Relaxed structures: Fm-3m Pt(110) on P-3m1 ThCu2P2(0001)

5 cells of Pt(110) on 4 of ThCu2P2(0001), with [001] along [11-20]; the film is strained by +1.6% and −0.5% in the plane and −0.5% along its normal. The learned potential PET-MAD placed the film on the substrate, for up to three pairs of terminations. DFT then relaxed up to 6 Å on each side of the interface, with the rest of the substrate held and the rest of the film rigid, and the same atoms of each slab alone.

The interface (Cu32P32Pt45Th16), relaxed in r2SCAN+rVV10:
125
Lattice="3.9978 0 0 0 13.8489 0 0 0 50.4" pbc="T T F"
Cu 1.995 1.153 7.104
Cu 3.994 4.615 7.104
Cu 1.995 8.077 7.104
Cu 3.994 11.539 7.104
P 3.994 2.308 7.323
P 1.995 5.77 7.323
P 3.994 9.232 7.323
P 1.995 12.694 7.323
Th 3.993 0 9.11
Th 1.994 3.462 9.11
Th 3.993 6.924 9.11
Th 1.994 10.386 9.11
P 1.997 1.154 10.838
P 3.996 4.616 10.838
P 1.997 8.079 10.838
P 3.996 11.541 10.838
Cu 0 2.308 11.478
Cu 1.999 5.77 11.478
Cu 0 9.233 11.478
Cu 1.999 12.695 11.478
Cu 1.999 1.154 13.237
Cu 0 4.616 13.237
Cu 1.999 8.079 13.237
Cu 0 11.541 13.237
P 0 2.308 13.853
P 1.999 5.77 13.853
P 0 9.233 13.853
P 1.999 12.695 13.853
Th 0 0 15.595
Th 1.999 3.462 15.595
Th 0 6.925 15.595
Th 1.999 10.387 15.595
P 1.999 1.154 17.337
P 0 4.616 17.337
P 1.999 8.079 17.337
P 0 11.541 17.337
Cu 0 2.308 17.953
Cu 1.999 5.77 17.953
Cu 0 9.233 17.953
Cu 1.999 12.695 17.953
Cu 1.999 1.154 19.712
Cu 0 4.616 19.712
Cu 1.999 8.079 19.712
Cu 0 11.541 19.712
P 0 2.308 20.328
P 1.999 5.77 20.328
P 0 9.233 20.328
P 1.999 12.695 20.328
Th 0 0 22.07
Th 1.999 3.462 22.07
Th 0 6.925 22.07
Th 1.999 10.387 22.07
P 1.999 1.154 23.812
P 0 4.616 23.812
P 1.999 8.079 23.812
P 0 11.541 23.812
Cu 0 2.308 24.428
Cu 1.999 5.77 24.428
Cu 0 9.233 24.428
Cu 1.999 12.695 24.428
Cu 2.031 1.203 26.188
Cu 0.048 4.654 26.206
Cu 2.027 8.08 26.198
Cu 3.976 11.569 26.167
P 0.048 2.349 26.802
P 2.044 5.785 26.825
P 0.013 9.232 26.782
P 1.97 12.741 26.776
Th 3.957 0.015 28.522
Th 1.989 10.431 28.484
Th 2.067 3.47 28.57
Th 0.069 6.947 28.593
P 0.059 11.591 30.257
P 1.834 1.107 30.413
P 0.23 4.64 30.401
P 1.963 8.166 30.395
Cu 3.836 9.378 30.57
Cu 3.761 2.064 30.819
Cu 2.379 5.906 30.82
Cu 2.197 12.672 30.852
Pt 1.711 3.281 31.699
Pt 0.827 0.322 32.42
Pt 0.768 11.192 32.43
Pt 0.524 5.65 32.489
Pt 0.953 8.345 32.502
Pt 2.823 1.648 33.654
Pt 2.821 9.848 33.749
Pt 2.803 12.674 33.674
Pt 2.748 4.31 33.873
Pt 2.784 7.053 33.874
Pt 0.775 0.15 35.116
Pt 0.774 2.894 35.086
Pt 0.792 11.253 35.118
Pt 0.762 5.702 35.213
Pt 0.798 8.493 35.181
Pt 2.772 1.519 36.484
Pt 2.782 9.863 36.536
Pt 2.772 12.611 36.508
Pt 2.763 4.276 36.555
Pt 2.776 7.084 36.577
Pt 0.774 0.145 37.917
Pt 0.774 2.914 37.917
Pt 0.774 5.684 37.917
Pt 0.774 8.454 37.917
Pt 0.774 11.224 37.917
Pt 2.773 1.529 39.271
Pt 2.773 4.298 39.271
Pt 2.773 7.068 39.271
Pt 2.773 9.838 39.271
Pt 2.773 12.608 39.271
Pt 0.776 0.143 40.638
Pt 0.776 2.913 40.638
Pt 0.776 5.683 40.638
Pt 0.776 8.453 40.638
Pt 0.776 11.222 40.638
Pt 2.779 1.525 42.146
Pt 2.779 4.295 42.146
Pt 2.779 7.065 42.146
Pt 2.779 9.835 42.146
Pt 2.779 12.604 42.146
Pt 0.782 0.139 43.293
Pt 0.782 2.909 43.293
Pt 0.782 5.678 43.293
Pt 0.782 8.448 43.293
Pt 0.782 11.218 43.293

The strained slab of Fm-3m Pt(110) alone (Pt45), relaxed in r2SCAN+rVV10:
45
Lattice="3.9978 0 0 0 13.8489 0 0 0 24" pbc="T T F"
Pt 0.789 0.152 6.652
Pt 0.789 2.922 6.652
Pt 0.789 5.691 6.652
Pt 0.789 8.461 6.652
Pt 0.789 11.231 6.652
Pt 2.787 1.537 7.783
Pt 2.787 4.307 7.784
Pt 2.787 7.077 7.783
Pt 2.787 9.847 7.784
Pt 2.787 12.617 7.783
Pt 0.785 0.154 9.294
Pt 0.785 2.924 9.294
Pt 0.785 5.693 9.294
Pt 0.785 8.463 9.294
Pt 0.785 11.233 9.294
Pt 2.782 1.54 10.621
Pt 2.782 4.309 10.621
Pt 2.782 7.079 10.621
Pt 2.782 9.849 10.621
Pt 2.782 12.619 10.621
Pt 0.783 0.155 12.007
Pt 0.783 2.925 12.007
Pt 0.783 5.695 12.007
Pt 0.783 8.465 12.007
Pt 0.783 11.235 12.007
Pt 2.782 1.539 13.362
Pt 2.782 4.309 13.362
Pt 2.782 7.079 13.362
Pt 2.782 9.849 13.362
Pt 2.782 12.619 13.362
Pt 0.785 0.154 14.728
Pt 0.785 2.924 14.728
Pt 0.785 5.694 14.728
Pt 0.785 8.463 14.728
Pt 0.785 11.233 14.728
Pt 2.788 1.536 16.237
Pt 2.788 4.306 16.237
Pt 2.788 7.076 16.237
Pt 2.788 9.845 16.237
Pt 2.788 12.615 16.237
Pt 0.791 0.149 17.383
Pt 0.791 2.919 17.383
Pt 0.791 5.689 17.383
Pt 0.791 8.459 17.383
Pt 0.791 11.229 17.383
